Relaxed structures: Imma BaAg2(011) on Fm-3m Cu(100)

3 cells of BaAg2(011) on 14 of Cu(100), with [100] along [011]; the film is strained by +2.0% and +1.9% in the plane and −1.8% along its normal. The learned potential PET-MAD placed the film on the substrate, for up to three pairs of terminations. DFT then relaxed up to 6 Å on each side of the interface, with the rest of the substrate held and the rest of the film rigid, and the same atoms of each slab alone.

The interface (24 Ag, 12 Ba and 98 Cu atoms), relaxed in r2SCAN+rVV10:
134
Lattice="-5.0479 0 0 -2.5239 -17.6675 0 0 0 35.84" pbc="T T F"
Cu -5.048 -15.145 6.918
Cu -2.524 -15.145 6.918
Cu -5.048 -12.621 6.918
Cu -2.524 -12.621 6.918
Cu -5.048 -10.097 6.918
Cu -2.524 -10.097 6.918
Cu -5.048 -7.573 6.918
Cu -2.524 -7.573 6.918
Cu -5.048 -5.049 6.918
Cu -2.524 -5.049 6.918
Cu -5.048 -2.525 6.918
Cu -2.524 -2.525 6.918
Cu -2.524 -0.001 6.918
Cu 0 -0.001 6.918
Cu -6.311 -16.407 8.636
Cu -3.787 -16.407 8.636
Cu -6.311 -13.883 8.636
Cu -3.787 -13.883 8.636
Cu -6.311 -11.359 8.636
Cu -3.787 -11.359 8.636
Cu -3.787 -8.835 8.636
Cu -1.263 -8.835 8.636
Cu -3.787 -6.311 8.636
Cu -1.263 -6.311 8.636
Cu -3.787 -3.787 8.636
Cu -1.263 -3.787 8.636
Cu -3.787 -1.263 8.636
Cu -1.263 -1.263 8.636
Cu -5.047 -15.143 10.413
Cu -2.523 -15.143 10.413
Cu -5.047 -12.619 10.413
Cu -2.523 -12.619 10.413
Cu -5.047 -10.095 10.413
Cu -2.523 -10.095 10.413
Cu -5.047 -7.571 10.413
Cu -2.523 -7.571 10.413
Cu -5.047 -5.047 10.413
Cu -2.523 -5.047 10.413
Cu -5.047 -2.523 10.413
Cu -2.523 -2.523 10.413
Cu -5.047 0.001 10.413
Cu -2.523 0.001 10.413
Cu -6.31 -16.406 12.167
Cu -3.786 -16.406 12.167
Cu -6.31 -13.882 12.167
Cu -3.786 -13.882 12.167
Cu -6.31 -11.358 12.167
Cu -3.786 -11.358 12.167
Cu -3.786 -8.834 12.167
Cu -1.262 -8.834 12.167
Cu -3.786 -6.31 12.167
Cu -1.262 -6.31 12.167
Cu -3.786 -3.786 12.167
Cu -1.262 -3.786 12.167
Cu -3.786 -1.262 12.167
Cu -1.262 -1.262 12.167
Cu -5.049 -12.63 13.933
Cu -2.523 -12.63 13.933
Cu -5.045 -10.1 13.937
Cu -2.526 -10.101 13.936
Cu -5.049 -7.567 13.923
Cu -2.522 -7.567 13.923
Cu -5.049 -5.043 13.944
Cu -2.524 -5.043 13.944
Cu -5.048 -17.665 13.955
Cu -2.525 -17.665 13.955
Cu -5.048 -15.153 13.96
Cu -2.522 -15.153 13.961
Cu -5.047 -2.523 13.951
Cu -2.523 -2.522 13.951
Cu -6.31 -13.881 15.738
Cu -3.786 -13.856 15.719
Cu -6.309 -11.384 15.687
Cu -3.785 -11.376 15.72
Cu -3.786 -8.825 15.697
Cu -1.262 -8.804 15.68
Cu -3.785 -6.331 15.692
Cu -1.262 -6.314 15.721
Cu -3.786 -3.789 15.726
Cu -1.262 -3.805 15.746
Cu -1.262 -1.267 15.733
Cu -3.787 -1.249 15.735
Cu -6.309 -16.419 15.783
Cu -3.785 -16.423 15.753
Cu -5.077 -10.085 17.384
Cu -2.495 -10.085 17.384
Cu -5.03 -15.119 17.47
Cu -2.545 -15.119 17.471
Cu -5.067 -12.568 17.523
Cu -2.501 -12.569 17.522
Cu -5.035 -7.597 17.485
Cu -2.539 -7.597 17.486
Cu -5.021 -5.092 17.477
Cu -2.547 -5.091 17.475
Cu -5.063 -2.558 17.474
Cu -2.513 -2.558 17.474
Cu -2.511 -0.011 17.553
Cu -0.009 -0.01 17.553
Ag -3.785 -13.75 19.469
Ag -3.786 -1.606 19.493
Ag -3.786 -6.421 19.597
Ag -1.261 -7.678 19.721
Ag -1.262 -0.666 19.849
Ag -6.309 -12.51 19.913
Ba -3.784 -10.058 20.129
Ba -6.308 -15.956 20.198
Ba -1.261 -4.077 20.161
Ag -3.785 -5.133 22.224
Ag -3.785 -16.883 22.298
Ag -6.309 -10.949 22.284
Ba -3.787 -13.397 22.998
Ba -3.787 -1.643 23.032
Ba -1.264 -7.508 23.097
Ag -3.787 -9.975 23.446
Ag -1.264 -4.106 23.45
Ag -6.31 -15.885 23.471
Ba -3.786 -16.645 25.641
Ba -6.31 -10.755 25.641
Ba -3.786 -4.866 25.641
Ag -6.305 -14.261 25.764
Ag -3.781 -8.372 25.764
Ag -1.257 -2.483 25.764
Ag -3.781 -13.206 26.725
Ag -1.257 -7.316 26.725
Ag -3.781 -1.427 26.725
Ag -6.303 -16.51 27.989
Ag -3.779 -10.621 27.989
Ag -1.255 -4.732 27.989
Ag -3.778 -15.415 28.612
Ag -6.302 -9.525 28.612
Ag -3.778 -3.636 28.612
Ba -6.305 -13.076 29.011
Ba -3.781 -7.187 29.011
Ba -1.257 -1.298 29.011

The strained slab of Imma BaAg2(011) alone (24 Ag and 12 Ba atoms), relaxed in r2SCAN+rVV10:
36
Lattice="-5.0479 0 0 -2.5239 -17.6675 0 0 0 22.4" pbc="T T F"
Ba -6.302 -16.87 6.678
Ba -3.78 -10.977 6.678
Ba -1.256 -5.086 6.675
Ag -3.781 -14.524 7.074
Ag -1.257 -8.633 7.084
Ag -3.781 -2.744 7.08
Ag -6.304 -13.421 7.677
Ag -3.779 -7.53 7.682
Ag -1.257 -1.644 7.688
Ag -3.778 -16.737 8.953
Ag -6.303 -10.849 8.964
Ag -3.777 -4.96 8.958
Ag -6.301 -15.696 9.945
Ag -3.779 -9.805 9.945
Ag -1.254 -3.911 9.942
Ba -3.783 -13.312 10.053
Ba -1.259 -7.418 10.057
Ba -3.782 -1.532 10.058
Ba -3.786 -16.643 12.354
Ba -6.31 -10.754 12.354
Ba -3.786 -4.865 12.354
Ag -6.305 -14.26 12.477
Ag -3.781 -8.371 12.477
Ag -1.257 -2.482 12.477
Ag -3.781 -13.204 13.438
Ag -1.257 -7.315 13.438
Ag -3.781 -1.426 13.438
Ag -6.303 -16.509 14.703
Ag -3.779 -10.62 14.703
Ag -1.255 -4.731 14.703
Ag -3.778 -15.413 15.326
Ag -6.302 -9.524 15.326
Ag -3.778 -3.635 15.326
Ba -6.305 -13.075 15.725
Ba -3.781 -7.186 15.725
Ba -1.258 -1.297 15.725
